Relaxed point defects in Ba2PCl (R-3m)

Each is one defect in a periodic cell, named by the atoms that it adds and removes. Nearby atoms may have rearranged, and its site needn't be the most stable one. Unless it was free, the lattice is the bulk crystal's, which may come from another functional.

One interstitial H atom (Ba24Cl12HP12, charge +1), loosely relaxed in r2SCAN+rVV10:
49
Lattice="-9.2875 2.6811 -7.4505 -2.3219 -9.3837 -7.4505 -11.6094 1.3405 7.4505" pbc="T T T"
Cl -11.604 -4.023 -11.24
Ba -11.609 -6.707 -9.204
Ba -6.968 -6.703 -9.2
Ba -13.923 -2.677 -9.192
Ba -9.285 -2.689 -9.2
P -18.625 -5.367 -7.517
P -13.931 -5.356 -7.512
P -9.288 -5.366 -7.499
P -11.575 -1.294 -7.501
Ba -9.29 -8.05 -5.818
Ba -4.692 -7.974 -5.772
Ba -16.257 -4.024 -5.834
Ba -11.614 -4.025 -5.818
Ba -6.976 -4.031 -5.803
Ba -9.249 -0.08 -5.77
Ba -13.927 -0.001 -5.809
Ba -20.817 -3.979 -5.721
Cl -16.25 -6.705 -3.779
Cl -11.646 -6.727 -3.76
Cl -6.952 -6.703 -3.783
Cl -18.566 -2.68 -3.777
Cl -13.943 -2.685 -3.789
Cl -9.277 -2.676 -3.784
Cl -4.628 -2.677 -3.782
Cl -16.259 1.329 -3.789
Cl -6.961 1.343 -3.788
Cl -11.58 1.357 -3.817
Ba -9.293 -5.37 -1.763
Ba -13.973 -5.264 -1.803
Ba -2.379 -1.377 -1.824
Ba -11.601 -1.333 -1.756
Ba -18.508 2.591 -1.804
Ba -13.918 2.679 -1.754
Ba -16.245 -1.339 -1.75
Ba -6.955 -1.339 -1.743
H -12.748 -7.362 -0.528
P -11.635 -4.068 -0.067
P -6.966 -4.023 -0.067
P -13.929 -0.003 -0.068
P -9.279 -0.008 -0.062
P -16.252 -4.022 -0.05
P -18.573 -0.004 -0.049
P -4.583 -0.002 -0.049
Ba -13.925 -2.674 1.637
Ba -9.289 -2.687 1.618
Ba -16.24 1.338 1.639
Ba -11.606 1.34 1.629
Cl -11.607 -1.344 3.672
P -11.611 1.336 7.376

One interstitial H atom (Ba24Cl12HP12, atomic moments summing to 0.3 μB), relaxed in r2SCAN+rVV10:
49
Lattice="-9.2875 2.6811 -7.4505 -2.3219 -9.3837 -7.4505 -11.6094 1.3405 7.4505" pbc="T T T"
Cl -11.595 -4.025 -11.241
Ba -11.6 -6.701 -9.196
Ba -6.966 -6.705 -9.203
Ba -13.924 -2.677 -9.203
Ba -9.284 -2.688 -9.203
P -18.599 -5.374 -7.504
P -13.932 -5.36 -7.509
P -9.277 -5.361 -7.496
P -11.583 -1.322 -7.514
Ba -9.282 -8.045 -5.82
Ba -4.677 -7.998 -5.782
Ba -20.834 -3.987 -5.758
Ba -16.257 -4.022 -5.822
Ba -11.607 -4.024 -5.821
Ba -6.967 -4.024 -5.805
Ba -9.265 -0.057 -5.784
Ba -13.911 0.01 -5.825
Cl -16.261 -6.705 -3.777
Cl -11.624 -6.714 -3.786
Cl -6.968 -6.715 -3.78
Cl -18.581 -2.688 -3.779
Cl -13.924 -2.679 -3.789
Cl -9.301 -2.68 -3.781
Cl -4.625 -2.674 -3.78
Cl -16.247 1.338 -3.791
Cl -11.586 1.351 -3.787
Cl -6.961 1.35 -3.793
Ba -13.949 -5.287 -1.794
Ba -2.359 -1.368 -1.807
Ba -16.248 -1.34 -1.755
Ba -6.955 -1.341 -1.751
Ba -18.517 2.622 -1.797
Ba -9.308 -5.378 -1.749
Ba -11.605 -1.337 -1.745
Ba -13.925 2.677 -1.748
H -12.733 -7.369 -0.527
P -16.251 -4.026 -0.058
P -11.629 -4.041 -0.051
P -6.964 -4.023 -0.064
P -18.573 0.003 -0.055
P -13.936 -0.006 -0.068
P -9.283 -0.005 -0.056
P -4.611 0.005 -0.062
Ba -13.928 -2.677 1.641
Ba -9.287 -2.686 1.63
Ba -16.244 1.338 1.642
Ba -11.613 1.337 1.638
Cl -11.612 -1.352 3.671
P -11.637 1.328 7.374
